Relaxed point defects in Pr6Pd13Zn4 (Im-3m)

Each is one defect in a periodic cell, named by the atoms that it adds and removes. Nearby atoms may have rearranged, and its site needn't be the most stable one. Unless it was free, the lattice is the bulk crystal's, which may come from another functional.

One interstitial H atom (HPd13Pr6Zn4), relaxed in r2SCAN with the lattice free:
24
Lattice="-4.8356 -4.8356 4.8155 9.6511 0 -9.6511 0 -9.6511 9.6511" pbc="T T T"
Zn 7.241 -2.411 -7.189
Pd 4.833 -4.819 -4.769
Pr 7.774 -4.818 -4.769
Pr 4.834 -1.878 -4.769
H 5.896 -3.756 -3.706
Zn 7.241 -7.239 -2.361
Zn 2.413 -2.411 -2.361
Pr 4.834 -4.818 -1.829
Pd 4.825 -7.996 -1.632
Pd 1.656 -4.827 -1.632
Pr 6.731 -9.677 0.023
Pd 3.189 -6.463 0.032
Pr -0.025 -2.921 0.023
Pd 4.825 -11.333 1.705
Pd 4.829 -8.002 1.699
Pd -1.681 -4.827 1.705
Pd 1.65 -4.823 1.699
Zn 2.385 -7.267 2.434
Pd 3.189 -9.668 3.238
Pd -0.016 -6.463 3.238
Pd 1.656 -11.333 4.873
Pd -1.681 -7.996 4.873
Pd 1.65 -8.002 4.877
Pr -0.025 -9.677 6.78
